Relaxed structures from a DFT study of these cases:
- an O vacancy with added F near the interface of amorphous HfO2 on monolayer MoS2
- an O vacancy near the interface of amorphous HfO2 on monolayer MoS2

They can include metastable forms and reference structures, such as a clean host or a free molecule. Learned potentials proposed many of the starting structures, and made any amorphous part.

A periodic cell (FH8Hf46Mo16O95S32, charge +1), relaxed in HSE06+D3(BJ):
198
Lattice="12.6898 0 0 0 10.9897 0 0 0 19.6023" pbc="T T T"
S 1.294 1.388 1.548
S 4.457 1.394 1.546
S 7.63 1.392 1.532
S 6.044 4.134 1.535
S 9.238 4.127 1.54
S 12.407 4.128 1.538
S 1.303 6.881 1.526
S 7.63 6.888 1.521
S 10.819 6.875 1.51
S 2.892 9.645 1.532
S 12.415 9.647 1.51
S 9.226 9.659 1.543
S 10.821 1.401 1.563
S 2.875 4.132 1.561
S 4.448 6.9 1.558
S 6.044 9.645 1.556
Mo 10.831 8.713 3.037
Mo 2.877 0.475 3.085
Mo 6.049 0.48 3.084
Mo 9.216 0.488 3.077
Mo 12.402 0.464 3.083
Mo 1.293 3.218 3.094
Mo 4.468 3.223 3.084
Mo 7.636 3.226 3.064
Mo 10.82 3.234 3.092
Mo 2.879 5.971 3.083
Mo 6.051 5.973 3.066
Mo 9.22 5.973 3.052
Mo 12.405 5.969 3.06
Mo 1.302 8.715 3.054
Mo 4.465 8.726 3.086
Mo 7.631 8.715 3.063
S 1.281 1.375 4.614
S 4.464 1.392 4.623
S 7.629 1.405 4.614
S 10.798 1.39 4.621
S 2.89 4.142 4.627
S 6.06 4.148 4.605
S 9.217 4.155 4.607
S 12.404 4.16 4.619
S 1.295 6.89 4.605
S 4.473 6.886 4.613
S 7.64 6.888 4.595
S 10.803 6.887 4.573
S 2.872 9.627 4.614
S 6.059 9.633 4.623
S 9.235 9.608 4.562
S 12.41 9.605 4.579
H 9.028 10.135 6.67
H 11.307 7.454 6.867
H 9.024 3.428 7.135
F 2.447 2.047 7.18
O 12.146 7.542 7.33
O 11.898 10.702 7.253
O 12.077 2.589 7.414
H 6.295 5.446 7.435
O 9.151 10.797 7.355
Hf 10.709 1.222 7.534
O 1.584 4.745 7.64
O 6.696 6.316 7.571
O 3.6 6.656 7.644
O 5.294 3.892 7.803
O 8.969 2.838 7.9
O 4.275 9.836 7.865
O 1.893 9.822 7.976
O 5.113 1.118 8.277
Hf 3.596 4.785 8.297
O 11.012 5.038 8.344
Hf 3.092 0.502 8.396
Hf 12.626 9.318 8.386
Hf 0.965 2.952 8.503
O 7.545 9.01 8.491
Hf 0.076 5.883 8.554
Hf 3.225 8.253 8.648
Hf 6.573 2.617 8.674
Hf 5.968 10.24 8.864
O 1.263 7.563 9.05
O 7.468 0.699 9.238
O 1.126 1.131 9.281
Hf 7.194 7.08 9.263
O 10.457 0.738 9.431
O 9.089 6.436 9.434
O 10.7 8.86 9.389
Hf 9.099 10.077 9.399
O 2.937 3.187 9.532
O 7.483 4.37 9.561
Hf 9.61 4.419 9.607
O 5.278 8.102 9.573
O 0.518 4.293 9.91
O 3.705 5.517 10.187
O 3.183 0.135 10.33
O 0.417 9.745 10.336
O 12.203 6.57 10.446
O 5.94 2.548 10.535
O 11.106 3.211 10.601
O 3.041 8.273 10.756
O 8.451 8.552 10.848
O 5.785 10.578 10.794
Hf 10.21 7.365 10.935
O 8.548 2.648 11.033
O 6.483 6.218 11.067
Hf 1.161 0.51 11.205
Hf 0.855 7.986 11.175
Hf 10.301 1.578 11.326
Hf 4.611 6.977 11.296
O 8.869 10.942 11.304
Hf 7.102 1.075 11.442
O 10.254 5.364 11.374
Hf 2.979 3.96 11.48
Hf 6.857 4.164 11.569
Hf 12.183 4.703 11.692
Hf 4.059 10.184 11.904
O 1.526 5.356 11.977
O 1.818 2.282 12.082
O 11.636 8.28 12.117
O 12.053 0.768 12.184
O 4.903 4.236 12.298
O 5.232 8.589 12.488
O 2.064 10.222 12.469
Hf 8.272 9.303 12.768
O 8.208 4.681 13.041
O 9.287 7.405 12.988
O 1.508 7.863 13.02
O 4.555 0.633 13.061
O 6.871 2.435 13.052
O 3.767 6.542 13.129
O 7.141 10.88 13.18
O 9.824 1.696 13.301
O 12.32 3.56 13.368
O 9.965 9.835 13.521
O 12.188 6.128 13.611
O 2.82 3.998 13.682
Hf 1.816 6.061 13.979
Hf 11.198 0.36 14.137
Hf 1.341 2.585 14.145
Hf 11.064 7.949 14.054
O 6.043 5.952 14.186
Hf 8.558 3.025 14.294
Hf 5.041 7.733 14.339
Hf 8.077 6.293 14.405
O 7.197 8.317 14.39
Hf 1.613 9.434 14.382
Hf 5.928 0.895 14.464
Hf 4.671 4.461 14.462
O 12.27 9.59 14.522
O 1.713 0.525 14.653
O 3.578 9.1 14.813
O 10.024 6.182 15.129
O 4.815 2.497 15.153
Hf 11.59 4.781 15.174
O 12.467 1.754 15.344
O 0.962 4.552 15.304
O 1.37 7.523 15.359
O 7.55 1.792 15.544
O 10.212 3.277 15.457
O 7.835 4.54 15.516
O 3.464 5.831 15.461
O 5.724 10.302 15.665
O 10.213 0.535 15.808
O 9.987 8.707 15.871
O 2.279 2.578 16.098
O 12.015 6.529 16.411
O 5.254 7.806 16.358
O 7.869 6.947 16.479
O 5.308 4.517 16.595
Hf 7.082 8.906 16.59
O 1.663 9.663 16.62
Hf 1.298 0.709 16.706
Hf 3.907 9.503 16.836
Hf 11.252 2.081 17.035
Hf 4.25 2.437 17.108
O 11.864 4.073 17.148
Hf 10.209 7.115 17.111
Hf 0.852 7.714 17.238
O 8.103 10.521 17.154
O 3.353 0.519 17.293
Hf 1.247 3.972 17.281
Hf 7.225 5.076 17.335
Hf 10.288 10.183 17.347
O 12.097 0.119 17.405
Hf 3.822 5.978 17.443
Hf 7.77 1.55 17.516
O 1.656 5.909 17.836
O 3.075 7.906 17.786
O 5.822 1.558 17.921
O 11.655 8.448 17.927
O 0.57 2.203 18
O 3.268 3.986 18.035
O 7.839 3.435 18.137
O 5.657 9.453 18.134
O 9.769 1.268 18.184
O 9.194 5.658 18.217
O 9.021 8.521 18.258
O 5.683 6.081 18.516
H 5.836 10.329 18.499
H 9.564 4.877 18.636
H 5.843 6.846 19.073
H 8.92 8.396 19.202

A periodic cell (FH8Hf46Mo16O95S32, net moment 1 μB), relaxed in HSE06+D3(BJ):
198
Lattice="12.6898 0 0 0 10.9897 0 0 0 19.6023" pbc="T T T"
S 4.46 1.421 1.548
S 7.633 1.416 1.534
S 9.246 4.147 1.548
S 12.413 4.147 1.545
S 6.049 4.155 1.539
S 1.308 6.905 1.525
S 7.636 6.91 1.521
S 10.826 6.892 1.514
S 2.897 9.673 1.531
S 9.233 9.68 1.544
S 12.424 9.671 1.511
S 1.299 1.413 1.554
S 10.828 1.424 1.576
S 2.879 4.155 1.564
S 4.453 6.928 1.556
S 6.048 9.676 1.556
Mo 1.309 8.737 3.05
Mo 10.841 8.732 3.032
Mo 2.881 0.502 3.084
Mo 6.049 0.506 3.083
Mo 9.214 0.51 3.077
Mo 12.411 0.481 3.085
Mo 1.299 3.241 3.096
Mo 4.471 3.249 3.084
Mo 7.639 3.251 3.065
Mo 10.824 3.26 3.098
Mo 2.884 5.995 3.078
Mo 6.053 5.996 3.062
Mo 9.223 5.994 3.053
Mo 12.414 5.989 3.059
Mo 7.629 8.736 3.056
Mo 4.47 8.753 3.08
S 9.239 9.625 4.549
S 1.288 1.398 4.61
S 4.468 1.418 4.619
S 7.63 1.429 4.61
S 10.801 1.408 4.622
S 2.898 4.17 4.623
S 6.064 4.175 4.6
S 9.219 4.178 4.607
S 12.412 4.185 4.617
S 1.305 6.914 4.596
S 4.479 6.914 4.602
S 7.642 6.913 4.586
S 10.811 6.91 4.566
S 12.419 9.622 4.572
S 2.879 9.651 4.606
S 6.064 9.658 4.615
H 9.021 10.135 6.641
H 11.395 7.445 6.761
H 8.996 3.413 7.117
F 2.455 2.047 7.194
O 12.172 7.534 7.325
O 11.912 10.707 7.27
O 12.066 2.589 7.441
H 6.296 5.438 7.408
O 9.159 10.771 7.351
Hf 10.704 1.215 7.5
O 1.585 4.734 7.646
O 6.688 6.304 7.579
O 3.605 6.643 7.651
O 5.296 3.877 7.809
O 8.952 2.838 7.895
O 4.277 9.823 7.87
O 1.898 9.808 7.984
O 5.116 1.106 8.28
Hf 3.597 4.772 8.29
O 11.016 5.03 8.349
Hf 3.097 0.489 8.39
Hf 12.63 9.307 8.38
Hf 0.967 2.941 8.504
Hf 0.078 5.875 8.547
O 7.545 8.995 8.494
Hf 3.229 8.24 8.65
Hf 6.58 2.607 8.665
Hf 5.972 10.23 8.859
O 1.27 7.546 9.061
O 7.471 0.685 9.233
O 1.135 1.12 9.282
Hf 7.194 7.066 9.262
O 10.441 0.74 9.412
O 9.09 6.424 9.432
O 10.707 8.851 9.391
Hf 9.104 10.068 9.386
O 2.942 3.181 9.539
O 7.482 4.364 9.564
Hf 9.611 4.407 9.601
O 5.281 8.089 9.577
O 0.523 4.282 9.915
O 3.706 5.51 10.184
O 3.188 0.126 10.328
O 0.423 9.732 10.336
O 12.202 6.559 10.442
O 5.947 2.534 10.53
O 11.107 3.203 10.6
O 3.046 8.265 10.76
O 8.455 8.54 10.847
O 5.79 10.565 10.792
Hf 10.212 7.355 10.93
O 8.551 2.636 11.025
O 6.486 6.208 11.071
Hf 1.167 0.498 11.202
Hf 0.857 7.972 11.174
Hf 10.303 1.563 11.311
Hf 4.614 6.964 11.296
O 8.871 10.929 11.298
Hf 7.107 1.063 11.436
O 10.254 5.353 11.372
Hf 2.976 3.956 11.476
Hf 6.857 4.151 11.567
Hf 12.183 4.695 11.688
Hf 4.062 10.17 11.899
O 1.525 5.355 11.977
O 1.82 2.272 12.082
O 11.638 8.267 12.116
O 12.055 0.758 12.173
O 4.902 4.224 12.293
O 5.236 8.578 12.487
O 2.069 10.213 12.469
Hf 8.273 9.29 12.764
O 6.874 2.422 13.048
O 8.211 4.667 13.038
O 9.289 7.393 12.986
O 1.511 7.855 13.02
O 4.559 0.615 13.062
O 3.768 6.532 13.127
O 7.145 10.869 13.178
O 9.825 1.685 13.291
O 12.323 3.553 13.365
O 9.966 9.824 13.515
O 12.19 6.121 13.614
O 2.818 3.992 13.68
Hf 1.815 6.053 13.981
Hf 11.197 0.352 14.129
Hf 1.342 2.577 14.142
Hf 11.063 7.94 14.054
O 6.045 5.941 14.177
Hf 8.559 3.011 14.293
Hf 5.044 7.722 14.339
Hf 8.079 6.28 14.403
O 7.199 8.302 14.387
Hf 1.614 9.425 14.382
Hf 5.931 0.879 14.466
Hf 4.67 4.454 14.461
O 12.271 9.582 14.513
O 1.714 0.516 14.649
O 3.577 9.085 14.813
O 4.813 2.484 15.144
O 10.026 6.171 15.128
Hf 11.59 4.772 15.176
O 12.466 1.744 15.334
O 0.963 4.544 15.304
O 10.214 3.265 15.448
O 1.36 7.515 15.36
O 7.551 1.778 15.545
O 7.834 4.528 15.509
O 3.465 5.827 15.458
O 5.724 10.285 15.662
O 10.214 0.521 15.798
O 9.99 8.692 15.864
O 2.276 2.569 16.091
O 12.015 6.512 16.422
O 5.255 7.791 16.355
O 7.873 6.931 16.474
O 5.309 4.508 16.577
Hf 7.083 8.886 16.602
O 1.663 9.654 16.616
Hf 1.298 0.699 16.702
Hf 3.91 9.493 16.837
Hf 11.252 2.068 17.032
Hf 4.249 2.429 17.101
O 11.864 4.058 17.142
Hf 10.209 7.106 17.116
O 8.103 10.508 17.135
Hf 0.851 7.704 17.243
O 3.354 0.51 17.281
Hf 1.247 3.962 17.283
Hf 7.231 5.06 17.337
Hf 10.288 10.174 17.345
O 12.098 0.108 17.39
Hf 3.824 5.97 17.445
Hf 7.767 1.532 17.522
O 1.659 5.899 17.828
O 3.071 7.896 17.774
O 5.818 1.555 17.906
O 11.651 8.445 17.917
O 0.568 2.189 17.989
O 3.268 3.978 18.021
O 7.852 3.417 18.119
O 5.657 9.423 18.131
O 9.771 1.244 18.171
O 9.189 5.647 18.211
O 9.012 8.514 18.248
O 5.684 6.042 18.505
H 5.835 10.262 18.569
H 9.548 4.906 18.704
H 5.828 6.688 19.201
H 8.911 8.418 19.198

A periodic cell (FH8Hf46Mo16O96S32, charge -1), relaxed in r2SCAN+rVV10:
199
Lattice="12.6898 0 0 0 10.9897 0 0 0 19.6023" pbc="T T T"
S 1.415 1.377 1.537
S 4.553 1.385 1.545
S 7.721 1.38 1.493
S 10.937 1.385 1.518
S 6.135 4.124 1.519
S 9.343 4.111 1.501
S 12.529 4.115 1.521
S 1.42 6.868 1.528
S 7.727 6.87 1.491
S 10.936 6.854 1.474
S 3.001 9.633 1.536
S 6.14 9.632 1.544
S 9.342 9.641 1.493
S 12.541 9.626 1.485
S 2.982 4.122 1.571
S 4.545 6.887 1.562
Mo 9.322 0.471 3.045
Mo 9.331 5.959 3.034
Mo 7.744 8.701 3.049
Mo 10.943 8.695 3.018
Mo 12.512 0.448 3.072
Mo 2.982 0.463 3.112
Mo 6.153 0.47 3.089
Mo 1.399 3.2 3.114
Mo 4.574 3.21 3.11
Mo 7.743 3.214 3.051
Mo 10.927 3.219 3.075
Mo 2.987 5.957 3.117
Mo 6.158 5.961 3.074
Mo 12.512 5.953 3.067
Mo 1.41 8.701 3.075
Mo 4.573 8.711 3.11
S 7.748 1.392 4.62
S 10.892 1.369 4.612
S 6.182 4.134 4.634
S 9.327 4.143 4.61
S 12.495 4.14 4.645
S 7.761 6.879 4.607
S 10.904 6.875 4.584
S 9.353 9.596 4.552
S 12.504 9.596 4.605
S 1.371 1.356 4.652
S 4.575 1.377 4.668
S 2.994 4.122 4.682
S 1.391 6.875 4.652
S 4.592 6.872 4.66
S 2.978 9.612 4.662
S 6.183 9.621 4.65
H 8.893 10.043 6.661
H 8.82 3.465 7.109
H 11.162 7.493 7.103
O 2.378 1.967 7.245
O 11.99 2.561 7.348
O 9.055 10.748 7.295
O 11.845 10.663 7.339
H 6.251 5.42 7.381
O 12.072 7.547 7.419
Hf 10.634 1.182 7.456
O 6.688 6.284 7.489
O 1.53 4.73 7.596
O 3.583 6.611 7.558
O 5.267 3.86 7.745
O 4.244 9.768 7.793
O 8.792 2.866 7.874
O 1.857 9.755 7.972
O 5.078 1.078 8.248
Hf 3.539 4.723 8.242
O 10.957 4.991 8.281
Hf 3.028 0.482 8.354
Hf 0.963 2.811 8.387
Hf 0.057 5.805 8.54
O 7.524 8.937 8.457
Hf 12.63 9.296 8.493
Hf 3.222 8.179 8.626
Hf 6.513 2.578 8.661
Hf 5.932 10.176 8.78
O 1.291 7.448 9.05
O 7.376 0.67 9.206
Hf 7.155 6.973 9.242
O 10.178 0.84 9.311
O 0.931 1.113 9.396
O 9.108 6.486 9.371
O 10.672 8.93 9.449
Hf 9.007 10.076 9.384
O 2.91 3.237 9.548
O 7.402 4.503 9.546
O 5.265 8.018 9.522
Hf 9.553 4.46 9.553
O 0.504 4.255 9.902
O 3.712 5.576 10.109
O 3.088 0.161 10.349
O 12.129 6.544 10.4
O 0.565 9.607 10.419
O 5.835 2.575 10.512
O 11.022 3.208 10.583
O 5.739 10.453 10.713
O 3.057 8.284 10.768
O 8.376 2.671 10.948
Hf 10.188 7.396 10.938
O 8.416 8.55 10.851
O 6.498 6.251 11.138
Hf 10.064 1.621 11.216
Hf 0.901 7.814 11.205
F 11.546 0.188 11.345
Hf 1.075 0.495 11.321
O 10.196 5.37 11.348
Hf 4.606 6.968 11.304
O 8.681 10.962 11.286
Hf 2.907 4.024 11.434
Hf 6.854 1.03 11.466
Hf 6.816 4.174 11.561
Hf 12.134 4.686 11.627
O 1.466 5.517 11.919
Hf 4.002 10.186 11.852
O 1.93 2.328 12.004
O 11.653 8.224 12.13
O 4.854 4.266 12.278
O 5.186 8.598 12.521
O 2.147 10.308 12.608
O 4.806 0.718 12.809
Hf 8.261 9.33 12.76
O 8.213 4.69 13.018
O 9.272 7.423 12.993
O 0.13 1.05 13.085
O 6.866 2.475 13.053
O 3.735 6.522 13.13
O 1.522 7.931 13.068
O 9.891 1.737 13.229
O 7.183 10.905 13.267
O 12.318 3.672 13.379
O 9.989 9.867 13.456
O 2.72 4.051 13.675
O 12.21 6.204 13.689
Hf 1.756 6.08 14.002
Hf 11.216 0.382 14.13
Hf 1.289 2.459 14.098
Hf 11.06 7.965 14.061
O 6.021 5.934 14.193
Hf 8.574 3.041 14.267
Hf 4.593 4.468 14.413
Hf 8.056 6.301 14.373
Hf 4.993 7.716 14.358
O 7.169 8.327 14.39
Hf 5.917 0.928 14.48
Hf 1.611 9.487 14.458
O 12.252 9.585 14.611
O 1.924 0.514 14.879
O 3.561 9.083 14.897
O 4.746 2.501 15.116
O 10.002 6.186 15.124
Hf 11.595 4.798 15.188
O 0.944 4.628 15.379
O 1.382 7.546 15.421
O 7.544 1.814 15.52
O 12.527 1.779 15.5
O 10.221 3.266 15.456
O 7.849 4.535 15.497
O 3.471 5.887 15.469
O 5.682 10.354 15.689
O 10.264 0.568 15.834
O 9.884 8.743 15.867
O 2.285 2.63 16.17
O 11.976 6.584 16.434
O 5.277 7.818 16.381
O 7.853 6.932 16.454
O 5.298 4.495 16.59
Hf 7.109 8.91 16.557
O 1.64 9.677 16.74
Hf 1.312 0.744 16.83
Hf 3.915 9.544 16.888
Hf 11.257 2.114 17.097
Hf 4.224 2.495 17.109
Hf 10.146 7.139 17.09
O 8.09 10.566 17.116
O 11.83 4.116 17.195
Hf 1.234 4.013 17.317
Hf 7.202 5.077 17.3
Hf 0.817 7.747 17.27
O 3.365 0.55 17.424
Hf 3.821 6.021 17.448
Hf 10.27 10.214 17.363
O 12.079 0.153 17.526
Hf 7.76 1.577 17.496
O 3.114 7.932 17.847
O 5.823 1.604 17.913
O 1.64 5.958 17.876
O 11.561 8.494 17.942
O 0.564 2.268 18.112
O 7.857 3.463 18.135
O 3.278 4.048 18.081
O 5.698 9.454 18.15
O 9.734 1.28 18.218
O 9.162 5.696 18.236
O 8.887 8.531 18.226
O 5.697 6.119 18.512
H 5.897 10.329 18.516
H 9.548 4.893 18.607
H 5.867 6.976 18.922
H 8.728 8.315 19.149

A periodic cell (FH8Hf46Mo16O96S32, charge -1), relaxed in r2SCAN+rVV10:
199
Lattice="12.6898 0 0 0 10.9897 0 0 0 19.6023" pbc="T T T"
S 1.397 1.484 1.525
S 4.538 1.491 1.533
S 7.703 1.485 1.487
S 10.918 1.492 1.509
S 6.122 4.224 1.514
S 9.324 4.21 1.499
S 12.509 4.218 1.511
S 1.402 6.974 1.514
S 4.531 6.994 1.549
S 7.708 6.97 1.482
S 10.916 6.956 1.464
S 2.984 9.738 1.524
S 6.124 9.741 1.532
S 9.323 9.749 1.476
S 12.523 9.731 1.473
S 2.968 4.229 1.559
Mo 9.303 0.575 3.034
Mo 7.726 3.315 3.05
Mo 9.311 6.062 3.025
Mo 7.727 8.806 3.034
Mo 10.923 8.801 3.004
Mo 2.964 0.57 3.099
Mo 6.136 0.574 3.08
Mo 12.494 0.553 3.06
Mo 1.382 3.306 3.102
Mo 4.558 3.314 3.1
Mo 10.91 3.322 3.071
Mo 2.971 6.064 3.103
Mo 6.14 6.064 3.065
Mo 12.495 6.058 3.055
Mo 1.393 8.806 3.063
Mo 4.557 8.817 3.096
S 9.334 9.7 4.539
S 1.354 1.462 4.637
S 7.731 1.489 4.615
S 10.874 1.468 4.602
S 6.162 4.24 4.628
S 9.31 4.248 4.605
S 12.479 4.246 4.637
S 1.377 6.98 4.637
S 4.574 6.98 4.648
S 7.741 6.986 4.598
S 10.885 6.982 4.569
S 2.962 9.72 4.649
S 6.166 9.724 4.638
S 12.485 9.7 4.593
S 4.557 1.481 4.658
S 2.978 4.228 4.669
H 9.01 9.969 6.743
H 11.275 7.375 7.042
H 8.797 3.515 7.073
O 2.411 1.9 7.214
O 12.056 2.522 7.291
O 12.191 7.423 7.344
O 9.106 10.716 7.34
Hf 10.612 1.229 7.45
H 6.303 5.433 7.431
O 11.815 10.655 7.426
O 6.742 6.294 7.546
O 3.624 6.58 7.549
O 1.562 4.674 7.598
O 5.3 3.853 7.718
O 8.792 2.842 7.772
O 4.306 9.719 7.852
O 1.895 9.68 7.967
O 5.102 1.05 8.233
Hf 3.572 4.694 8.219
Hf 3.075 0.419 8.334
Hf 1.011 2.757 8.344
O 11.028 4.858 8.427
Hf 12.642 9.218 8.44
O 7.591 8.972 8.54
Hf 6.545 2.562 8.643
Hf 0.097 5.74 8.572
Hf 3.27 8.123 8.664
Hf 5.994 10.205 8.841
O 1.326 7.387 9.084
O 7.416 0.694 9.214
O 10.108 1.043 9.288
Hf 7.21 7.051 9.267
O 10.67 8.661 9.254
O 0.971 1.055 9.353
Hf 9.205 10.081 9.436
O 2.989 3.147 9.521
O 9.079 6.308 9.454
O 7.44 4.324 9.563
O 5.279 7.974 9.587
Hf 9.572 4.277 9.67
O 0.664 4.179 9.97
O 3.641 5.556 10.081
O 3.121 0.11 10.335
O 12.168 6.458 10.425
O 0.523 9.575 10.378
O 5.872 2.542 10.515
O 11.133 3.098 10.67
O 3.067 8.21 10.819
O 8.509 8.522 10.845
O 5.751 10.514 10.768
Hf 10.209 7.292 10.901
F 10.918 10.503 10.875
O 8.529 2.628 11.066
O 6.535 6.203 11.102
Hf 1.119 0.445 11.241
Hf 0.904 7.789 11.196
Hf 4.619 6.838 11.342
O 8.66 10.936 11.307
Hf 6.983 1.063 11.45
Hf 10.299 1.429 11.355
Hf 2.819 3.98 11.357
O 10.24 5.275 11.409
Hf 6.815 4.141 11.546
Hf 12.165 4.611 11.641
Hf 4.009 10.103 11.846
O 1.477 5.497 11.954
O 1.821 2.266 12.07
O 11.644 8.154 12.122
O 4.808 4.379 12.198
O 12.188 0.919 12.445
O 5.249 8.536 12.473
O 2.084 10.229 12.547
Hf 8.248 9.31 12.741
O 4.568 0.572 13.008
O 8.171 4.671 13.038
O 9.249 7.381 12.994
O 6.777 2.461 13.06
O 1.489 7.877 13.077
O 3.735 6.548 13.219
O 7.117 10.88 13.236
O 9.776 1.635 13.322
O 12.315 3.601 13.405
O 9.952 9.828 13.5
O 2.729 4.016 13.645
O 12.2 6.154 13.721
Hf 1.753 6.051 14.018
Hf 11.033 7.926 14.031
Hf 1.292 2.547 14.118
Hf 11.183 0.339 14.192
O 6.007 5.946 14.208
Hf 8.525 3.002 14.26
Hf 5.038 7.761 14.344
Hf 4.591 4.475 14.404
Hf 8.049 6.276 14.389
O 7.185 8.317 14.411
Hf 1.59 9.43 14.418
Hf 5.863 0.876 14.463
O 12.234 9.553 14.579
O 1.705 0.511 14.708
O 3.55 9.083 14.863
O 4.743 2.509 15.106
O 9.997 6.183 15.145
Hf 11.559 4.772 15.207
O 12.441 1.745 15.389
O 0.923 4.546 15.358
O 1.367 7.508 15.429
O 7.506 1.788 15.53
O 10.176 3.259 15.462
O 7.827 4.518 15.515
O 3.39 5.748 15.515
O 5.689 10.288 15.69
O 10.162 0.542 15.86
O 9.885 8.729 15.904
O 2.251 2.578 16.114
O 5.245 7.782 16.377
O 11.98 6.515 16.487
O 7.84 6.918 16.481
O 5.286 4.48 16.608
Hf 7.092 8.885 16.583
Hf 1.276 0.707 16.743
O 1.633 9.658 16.686
Hf 3.895 9.496 16.868
Hf 11.214 2.077 17.066
Hf 4.223 2.462 17.081
Hf 10.154 7.116 17.111
O 11.819 4.063 17.194
O 8.06 10.527 17.202
O 3.342 0.517 17.313
Hf 1.218 3.969 17.308
Hf 7.189 5.057 17.317
Hf 0.814 7.708 17.282
O 12.06 0.115 17.444
Hf 10.241 10.18 17.392
Hf 7.743 1.556 17.493
Hf 3.797 5.964 17.46
O 3.07 7.893 17.828
O 5.796 1.569 17.9
O 1.623 5.903 17.895
O 0.549 2.201 18.046
O 11.583 8.471 17.954
O 3.247 3.975 18.072
O 9.731 1.278 18.234
O 7.82 3.435 18.159
O 9.167 5.656 18.231
O 5.657 9.408 18.16
O 8.918 8.49 18.272
O 5.67 6.098 18.524
H 5.864 10.277 18.534
H 9.553 4.854 18.603
H 5.826 6.961 18.929
H 8.759 8.262 19.193
